Relaxed structures from a DFT study of one Ru atom on free-standing pristine monolayer 1T-TiS2

They can include metastable forms and reference structures, such as a clean host or a free molecule. Learned potentials proposed many of the starting structures, and made any amorphous part.

A slab (RuS32Ti16), relaxed in r2SCAN+rVV10:
49
Lattice="13.645 0 0 -6.8225 11.8169 0 0 0 17" pbc="T T F"
S 4.26 2.462 6.69
S 7.672 2.461 6.689
S 2.54 5.425 6.734
S 5.969 5.418 6.688
S 9.396 5.424 6.734
S -0.855 11.306 6.734
S 0.801 2.442 6.787
S 11.135 2.443 6.787
S -0.853 5.426 6.768
S -2.554 8.365 6.767
S 0.846 8.368 6.767
S 4.255 8.424 6.785
S 7.681 8.425 6.785
S -4.306 11.294 6.784
S 2.6 11.295 6.785
S 5.968 11.325 6.846
Ti 2.587 1.497 8.046
Ti 9.339 1.493 8.041
Ti 5.968 7.341 8.04
Ti 5.969 1.464 8.134
Ti 4.241 4.438 8.133
Ti 7.692 4.446 8.133
Ti 0.851 10.34 8.15
Ti 0.851 4.432 8.152
Ti 11.078 4.421 8.152
Ti -4.269 7.395 8.152
Ti -0.857 7.382 8.202
Ti 2.567 7.393 8.152
Ti -2.564 10.35 8.151
Ti 12.792 1.439 8.319
Ti 4.301 10.365 8.32
Ti 7.635 10.363 8.319
S 4.281 0.51 9.53
S 7.655 0.514 9.529
S 5.967 3.447 9.509
S 2.583 3.457 9.53
S 9.354 3.458 9.53
S 4.27 6.376 9.527
S 7.665 6.376 9.528
S -0.855 3.47 9.609
S -2.573 6.396 9.573
S 0.863 6.394 9.573
S -4.244 9.343 9.608
S 2.536 9.343 9.608
S -0.853 9.373 9.572
S 1.02 0.588 9.688
S 10.915 0.589 9.688
S 5.971 9.166 9.687
Ru 5.967 11.329 10.312

A slab (RuS32Ti16), relaxed in r2SCAN+rVV10:
49
Lattice="13.645 0 0 -6.8225 11.8169 0 0 0 17" pbc="T T F"
S -0.86 5.457 6.638
S 2.562 5.453 6.638
S 0.852 8.421 6.637
S 0.85 2.494 6.663
S 4.281 2.504 6.67
S 7.673 2.5 6.698
S 11.067 2.505 6.67
S 5.979 5.441 6.671
S 9.367 5.438 6.671
S -2.567 8.414 6.662
S 4.269 8.414 6.663
S 7.673 8.394 6.683
S -4.248 11.375 6.684
S -0.847 11.383 6.671
S 2.55 11.387 6.671
S 5.949 11.376 6.684
Ti 0.854 4.492 8.039
Ti -0.857 7.419 8.043
Ti 2.556 7.425 8.041
Ti -5.973 10.381 7.987
Ti 2.577 1.549 8.06
Ti 5.98 1.521 8.113
Ti 9.366 1.515 8.113
Ti -0.877 1.558 8.061
Ti -2.559 4.466 8.065
Ti 4.259 4.464 8.065
Ti 7.676 4.468 8.112
Ti -4.25 7.391 8.059
Ti 5.95 7.385 8.059
Ti -2.519 10.393 8.063
Ti 0.85 10.362 8.059
Ti 4.226 10.394 8.063
S 4.256 0.53 9.486
S 7.674 0.523 9.502
S 11.089 0.53 9.487
S -0.852 3.517 9.47
S 2.553 3.517 9.47
S 5.955 3.493 9.501
S 9.391 3.496 9.502
S -2.533 6.435 9.469
S 0.85 6.44 9.452
S 4.237 6.433 9.468
S 7.672 6.447 9.486
S -0.83 9.381 9.47
S 2.531 9.376 9.469
S 0.852 0.681 9.555
S -4.142 9.321 9.555
S 5.843 9.326 9.554
Ru -5.97 10.383 10.363

A slab (RuS32Ti16), relaxed in r2SCAN+rVV10:
49
Lattice="13.645 0 0 -6.8225 11.8169 0 0 0 17" pbc="T T F"
S 7.677 8.114 6.518
S 9.301 5.375 6.715
S -2.45 8.366 6.71
S 6.031 11.174 6.652
S 2.587 11.315 6.724
S 7.545 2.477 6.764
S 11.044 2.55 6.85
S 4.271 8.249 6.774
S 0.924 8.343 6.792
S -0.832 11.36 6.811
S -0.711 5.348 6.941
S 5.916 5.331 6.893
S -4.169 11.49 6.862
S 2.488 5.271 7.045
S 4.131 2.424 7.068
S 0.419 2.065 7.72
Ti -5.775 10.017 7.703
Ti 9.17 1.489 7.984
Ti 4.391 10.34 8.033
Ti -4.175 7.342 8.055
Ti -2.648 4.728 8.162
Ti 5.954 7.322 8.184
Ti -0.794 7.445 8.193
Ti -2.505 10.327 8.155
Ti 0.913 10.313 8.18
Ti 5.885 1.461 8.315
Ti 7.625 4.468 8.277
Ti 2.621 7.405 8.282
Ti 4.177 4.343 8.429
Ti 0.8 4.47 8.627
Ti 2.47 1.34 8.751
Ru 13.336 0.092 8.9
Ti 11.968 2.242 8.912
S -4.285 9.321 9.42
S 6.198 9.477 9.465
S 7.77 0.481 9.589
S 9.506 3.347 9.557
S 7.726 6.406 9.574
S -2.583 6.574 9.617
S -0.795 9.363 9.598
S 2.617 9.372 9.579
S 6.039 3.413 9.728
S 4.337 6.483 9.697
S 4.415 0.323 9.788
S 11.1 0.304 9.765
S 0.868 6.53 9.756
S 2.602 3.497 9.954
S -0.979 3.996 10.154
S 1.264 0.424 10.482

A slab (RuS32Ti16), relaxed in r2SCAN+rVV10:
49
Lattice="13.645 0 0 -6.8225 11.8169 0 0 0 17" pbc="T T F"
S 10.865 2.596 6.519
S 9.304 5.37 6.715
S -0.804 5.517 6.711
S 4.268 8.402 6.725
S 5.868 11.455 6.654
S 5.917 5.297 6.764
S 2.597 5.418 6.811
S 7.728 8.291 6.85
S 0.864 8.449 6.793
S 2.456 11.397 6.775
S 1.04 2.464 6.865
S 7.572 2.462 6.893
S -2.549 8.531 6.944
S -1.016 11.339 7.046
S 4.163 2.368 7.067
Ti -1.038 1.812 7.705
S -4.826 11.15 7.726
Ti 5.874 7.199 7.984
Ti 4.327 10.456 8.035
Ti -2.555 4.534 8.057
Ti 9.311 1.499 8.185
Ti 0.865 4.493 8.154
Ti -4.056 7.161 8.165
Ti -0.774 7.41 8.196
Ti 2.565 7.462 8.182
Ti 4.203 4.371 8.313
Ti 7.678 4.374 8.279
Ti 0.895 10.389 8.28
Ti 5.845 1.451 8.432
Ti -2.555 10.276 8.629
Ti 2.394 1.476 8.749
Ti 7.924 9.247 8.912
Ru 6.746 11.507 8.902
S -0.895 3.448 9.422
S 11.304 0.632 9.466
S 9.41 3.491 9.575
S -2.421 6.296 9.619
S 0.887 6.449 9.599
S 4.301 6.493 9.589
S 7.65 6.562 9.559
S 2.599 9.4 9.579
S 7.782 0.516 9.699
S 5.974 3.527 9.729
S 2.486 3.665 9.789
S -0.734 9.308 9.758
S 5.812 9.465 9.766
S 4.329 0.509 9.955
S -3.854 8.974 10.156
S 0.999 0.887 10.481

A slab (RuS32Ti16), relaxed in r2SCAN+rVV10:
49
Lattice="13.645 0 0 -6.8225 11.8169 0 0 0 17" pbc="T T F"
S 5.657 11.613 6.415
S 10.6 2.808 6.554
S 2.36 11.408 6.771
S 4.335 8.291 6.901
S -0.797 5.409 6.99
S 0.869 8.339 6.962
S 7.433 2.544 7.052
S 2.548 5.273 7.11
S 5.899 5.407 7.142
S 9.211 5.524 7.058
S -2.549 8.418 7.231
S -1.024 11.331 7.2
S 0.96 2.084 7.348
S 4.154 2.367 7.371
S 7.836 8.452 7.392
S -4.551 11.203 7.635
Ti 12.304 1.97 7.684
Ti 4.278 10.493 7.874
Ti 9.148 1.596 8.212
Ti 10.975 4.598 8.337
Ti 2.598 7.419 8.345
Ti 0.947 10.333 8.34
Ti -0.8 7.336 8.416
Ti 5.992 7.361 8.436
Ru -0.002 0.002 8.499
Ti 0.826 4.458 8.564
Ti 7.618 4.483 8.584
Ti 5.872 1.486 8.659
Ti 4.219 4.4 8.656
Ti -4.156 7.221 8.662
Ti -2.329 10.222 8.787
Ti 2.541 1.326 9.126
Ti -5.485 9.851 9.317
S 11.372 0.616 9.364
S -1.018 3.368 9.609
S 2.664 9.452 9.629
S 5.858 9.734 9.651
S 7.844 0.487 9.799
S 9.367 3.401 9.768
S -2.394 6.295 9.941
S 0.92 6.412 9.859
S 4.27 6.546 9.891
S -0.614 9.275 9.948
S 5.95 3.48 10.037
S 7.616 6.409 10.009
S 2.483 3.528 10.099
S 4.459 0.41 10.228
S -3.782 9.011 10.446
S 1.162 0.206 10.585

A slab (RuS32Ti16), relaxed in r2SCAN+rVV10:
49
Lattice="13.645 0 0 -6.8225 11.8169 0 0 0 17" pbc="T T F"
Ru -5.972 10.343 6.637
S 7.676 8.228 7.447
S -4.139 11.399 7.447
S 5.84 11.396 7.446
S 0.851 2.455 7.514
S 4.289 2.475 7.531
S 7.673 2.461 7.549
S 11.059 2.476 7.531
S -0.865 5.412 7.499
S 2.567 5.41 7.499
S 5.972 5.389 7.532
S 9.374 5.386 7.532
S -2.566 8.373 7.514
S 0.852 8.386 7.499
S 4.267 8.373 7.514
S -0.832 11.343 7.532
S 2.535 11.345 7.531
Ti -0.867 1.521 8.938
Ti 2.568 1.512 8.939
Ti 0.852 4.448 8.887
Ti 4.264 4.423 8.938
Ti 11.076 4.424 8.94
Ti -4.239 7.358 8.939
Ti -0.852 7.378 8.888
Ti 2.553 7.386 8.888
Ti 5.939 7.352 8.939
Ti -2.516 10.339 8.941
Ti 0.85 10.339 8.936
Ti 4.225 10.339 8.941
Ti 5.979 1.484 8.961
Ti 9.37 1.476 8.959
Ti 7.675 4.429 8.959
Ti 7.674 10.339 9.012
S 0.85 0.513 10.317
S 4.255 0.488 10.338
S 11.091 0.489 10.338
S -0.845 3.463 10.33
S 2.546 3.464 10.33
S -2.539 6.406 10.33
S 0.85 6.4 10.303
S 4.243 6.405 10.33
S 7.672 6.409 10.337
S -4.249 9.346 10.316
S -0.844 9.34 10.33
S 2.546 9.337 10.329
S 5.952 9.346 10.317
S 7.675 0.488 10.363
S 5.96 3.45 10.363
S 9.386 3.452 10.363

A slab (RuS32Ti16, net moment 2 μB), relaxed in r2SCAN+rVV10:
49
Lattice="13.645 0 0 -6.8225 11.8169 0 0 0 17" pbc="T T F"
S 4.266 2.443 6.99
S 7.696 2.453 6.987
S -0.837 5.411 7.017
S 2.566 5.416 6.989
S 5.989 5.431 6.989
S 9.412 5.419 6.991
S -2.55 8.37 7.023
S 0.871 8.367 7.018
S -0.835 11.301 6.992
S 0.846 2.468 7.087
S 11.111 2.476 7.078
S 4.258 8.38 7.089
S 7.718 8.374 7.092
S -4.242 11.292 7.092
S 2.564 11.303 7.079
S 5.991 11.317 7.629
Ti 5.99 1.504 8.38
Ti 4.293 4.418 8.38
Ti 7.67 4.408 8.38
Ti 0.914 4.466 8.433
Ti 11.046 4.483 8.439
Ti -4.222 7.327 8.438
Ti 2.561 7.323 8.435
Ti -0.822 7.37 8.355
Ti -2.479 10.34 8.44
Ti 0.793 10.354 8.439
Ti 2.61 1.471 8.48
Ti 9.376 1.482 8.481
Ti -0.853 1.755 8.536
Ti 6.003 7.349 8.479
Ti 4.03 10.208 8.543
Ti -5.717 10.199 8.58
S 4.343 0.49 9.838
S 7.621 0.486 9.837
S 5.986 3.441 9.803
S 2.606 3.501 9.831
S 9.363 3.505 9.836
S 4.246 6.338 9.832
S 7.72 6.342 9.837
S -2.52 6.401 9.844
S 0.846 6.407 9.839
S -0.83 9.329 9.845
S -0.833 3.578 9.935
S -4.11 9.269 9.949
S 2.457 9.277 9.937
S 1.095 0.601 10.013
S 10.878 0.617 10
S 5.999 9.1 10.011
Ru 5.984 11.322 9.953

A slab (RuS32Ti16, net moment 2 μB), relaxed in r2SCAN+rVV10:
49
Lattice="13.645 0 0 -6.8225 11.8169 0 0 0 17" pbc="T T F"
S 7.58 8.008 6.775
S -3.987 11.607 6.775
S 9.362 5.327 7.116
S -0.887 5.402 7.136
S 2.521 5.448 7.137
S -2.613 8.412 7.073
S 0.856 8.426 7.136
S -0.777 11.405 7.115
S 0.77 2.45 7.197
S 4.287 2.53 7.179
S 7.695 2.46 7.212
S 5.934 5.379 7.184
S 4.241 8.462 7.196
S 11.073 2.443 7.263
S 2.579 11.362 7.265
S 5.965 11.337 7.39
Ti -5.476 10.067 7.533
Ti 9.374 7.222 8.447
Ti -0.905 7.426 8.443
Ti -2.413 10.449 8.448
Ti 2.505 1.494 8.497
Ti 5.94 7.444 8.498
Ti 5.98 1.529 8.586
Ti 4.242 4.443 8.578
Ti 7.634 4.423 8.582
Ti 11.113 4.361 8.602
Ti 0.844 4.494 8.558
Ti 2.522 7.375 8.559
Ti 0.936 10.358 8.598
Ti 9.385 1.486 8.716
Ti -0.824 1.506 8.767
Ti 4.264 10.324 8.769
Ru 6.988 10.751 9.389
S -4.499 9.504 9.583
S 4.23 0.468 9.909
S 2.535 3.501 9.942
S 0.79 6.447 9.935
S 4.216 6.413 9.937
S -2.603 6.488 9.904
S 7.689 6.457 9.91
S -0.94 9.367 9.903
S 7.627 0.502 10.035
S 5.945 3.471 10.011
S 9.36 3.5 10.034
S 11.041 0.528 10.147
S -0.864 3.582 10.065
S 2.443 9.315 10.065
S 0.963 0.891 10.225
S 5.694 9.081 10.225

A slab (RuS32Ti16, net moment 2 μB), relaxed in r2SCAN+rVV10:
49
Lattice="13.645 0 0 -6.8225 11.8169 0 0 0 17" pbc="T T F"
S 7.702 7.827 6.546
S 6 11.036 6.477
S -2.501 8.338 6.908
S 4.231 8.339 6.922
S 5.911 5.23 7.032
S 0.864 8.411 6.996
S -0.857 11.391 7.043
S -4.228 11.497 7.026
S 2.519 11.484 7.033
S 9.409 5.198 7.089
S 7.629 2.45 7.18
S -0.839 5.341 7.183
S 2.481 5.329 7.172
S 4.148 2.455 7.267
S 11.187 2.44 7.441
S 0.662 2.314 7.492
Ti 7.806 9.831 7.545
Ti 4.394 10.447 8.139
Ti 5.954 7.16 8.192
Ti -4.167 7.283 8.266
Ru 0.283 0.11 8.396
Ti -0.825 7.425 8.377
Ti 2.614 7.498 8.437
Ti 0.801 10.347 8.437
Ti -2.601 10.37 8.363
Ti 9.327 1.43 8.611
Ti 5.917 1.495 8.582
Ti 4.183 4.37 8.589
Ti 7.692 4.365 8.607
Ti 11.05 4.489 8.652
Ti 0.847 4.557 8.689
Ti 2.449 1.541 8.924
Ti 12.53 1.781 9.317
S 6.308 9.809 9.416
S -4.382 9.267 9.489
S 7.619 6.492 9.725
S 2.65 9.406 9.738
S 4.352 6.538 9.806
S -0.872 9.364 9.806
S -2.593 6.558 9.852
S 0.854 6.554 9.908
S 4.261 0.346 9.966
S 7.612 0.427 9.953
S 5.939 3.429 9.992
S 9.305 3.49 10.047
S 10.879 0.338 10.055
S 2.57 3.638 10.139
S -0.926 3.856 10.311
S 0.861 0.907 10.523

A slab (RuS32Ti16, net moment 2 μB), relaxed in r2SCAN+rVV10:
49
Lattice="13.645 0 0 -6.8225 11.8169 0 0 0 17" pbc="T T F"
S -3.9 11.444 6.775
S 5.555 11.444 6.773
S 0.829 2.535 6.853
S 4.345 2.557 6.933
S 10.961 2.56 6.935
S -0.904 5.479 6.968
S 2.56 5.475 6.965
S 0.828 8.42 6.989
S 7.652 2.552 7.065
S 5.993 5.519 7.1
S 9.312 5.515 7.104
S -2.632 8.399 7.093
S 4.288 8.399 7.092
S -0.851 11.386 7.059
S 2.51 11.39 7.06
S 7.653 8.67 7.424
Ru -5.996 11.161 7.607
Ti 2.563 1.483 8.233
Ti 12.74 1.487 8.231
Ti 0.831 4.448 8.284
Ti 5.99 1.541 8.443
Ti 9.314 1.524 8.441
Ti 4.189 4.389 8.398
Ti 11.111 4.383 8.407
Ti -0.835 7.417 8.417
Ti 2.497 7.43 8.416
Ti 0.824 10.377 8.422
Ti -2.589 10.419 8.499
Ti 4.258 10.416 8.5
Ti 7.659 4.529 8.56
Ti -4.125 7.343 8.563
Ti 5.789 7.332 8.56
Ti 7.65 9.8 9.47
S 0.83 0.517 9.608
S -0.844 3.461 9.738
S 2.502 3.465 9.735
S 4.176 0.571 9.804
S 11.121 0.573 9.805
S 0.829 6.397 9.789
S -0.814 9.387 9.82
S 2.474 9.383 9.817
S 7.652 0.56 9.864
S 5.902 3.483 9.864
S 9.397 3.487 9.868
S -2.481 6.393 9.89
S 4.141 6.39 9.886
S 7.648 6.477 9.936
S -3.919 9.27 10.226
S 5.575 9.274 10.226

A slab (RuS32Ti16, net moment 2 μB), relaxed in r2SCAN+rVV10:
49
Lattice="13.645 0 0 -6.8225 11.8169 0 0 0 17" pbc="T T F"
S 1.229 2.553 6.773
S 10.723 2.558 6.774
S -0.844 5.351 7.064
S 2.662 5.438 7.113
S 9.284 5.434 7.109
S -2.594 8.341 7.131
S 0.901 8.344 7.136
S -0.848 11.268 7.136
S 4.329 2.445 7.183
S 7.617 2.44 7.178
S 5.974 5.431 7.209
S -4.317 11.255 7.195
S 2.627 11.257 7.196
S 4.3 8.362 7.264
S 7.647 8.367 7.262
S 5.974 11.31 7.392
Ti -0.847 2.028 7.53
Ti 1.014 4.496 8.44
Ti 10.928 4.485 8.437
Ti -0.856 7.299 8.439
Ti 2.543 1.411 8.5
Ti 9.392 1.408 8.5
Ti 5.984 1.45 8.577
Ti 4.306 4.394 8.582
Ti 7.638 4.414 8.583
Ti 2.616 7.437 8.603
Ti 9.338 7.446 8.591
Ti -2.512 10.307 8.559
Ti 0.813 10.283 8.556
Ti 5.972 7.379 8.715
Ti -5.938 10.34 8.769
Ti 4.24 10.344 8.767
Ru 12.798 0.667 9.393
S -0.85 3.158 9.576
S 4.293 0.438 9.938
S 7.654 0.442 9.941
S 2.516 3.429 9.907
S 9.435 3.429 9.906
S -2.509 6.313 9.895
S 0.81 6.308 9.9
S -0.848 9.275 9.935
S 5.975 3.408 10.01
S 7.707 6.349 10.032
S 4.243 6.352 10.034
S -4.158 9.267 10.064
S 2.458 9.271 10.066
S 5.974 9.293 10.147
S 1.248 0.384 10.227
S 10.702 0.383 10.225

A slab (RuS32Ti16, net moment 2 μB), relaxed in r2SCAN+rVV10:
49
Lattice="13.645 0 0 -6.8225 11.8169 0 0 0 17" pbc="T T F"
S 5.61 11.513 6.479
S 10.77 2.717 6.686
S 1.085 2.551 6.937
S -0.853 5.492 6.949
S 2.389 11.4 6.858
S 2.65 5.423 7.043
S 4.395 8.288 7.033
S 0.885 8.376 7.004
S 7.541 2.524 7.09
S 9.267 5.512 7.145
S 5.974 5.424 7.191
S -1.014 11.303 7.192
S 4.173 2.391 7.259
S -2.609 8.453 7.274
S 7.811 8.411 7.504
S -4.835 11.248 7.578
Ti -0.99 1.848 7.682
Ti 4.265 10.456 8.073
Ti 9.274 1.532 8.311
Ti 11.046 4.486 8.35
Ti 0.915 4.439 8.383
Ti -0.797 7.323 8.389
Ti 2.576 7.431 8.412
Ti 0.948 10.368 8.406
Ti 5.842 1.471 8.562
Ti 7.623 4.415 8.618
Ti 4.28 4.468 8.557
Ti 5.974 7.427 8.639
Ru 6.586 11.606 8.606
Ti 9.423 7.246 8.734
Ti -2.35 10.224 8.809
Ti 2.398 1.403 8.855
S 11.309 0.572 9.505
Ti -5.594 9.962 9.452
S -0.882 3.333 9.555
S 2.623 9.439 9.73
S 7.79 0.503 9.826
S 9.439 3.386 9.816
S 0.886 6.421 9.815
S -2.381 6.254 9.91
S 5.93 3.444 10
S 2.439 3.547 9.96
S 4.206 6.424 9.952
S -0.657 9.299 9.966
S 5.803 9.396 9.973
S 4.305 0.491 10.075
S 7.674 6.324 10.09
S 1.09 0.308 10.521
S -3.803 9.046 10.451
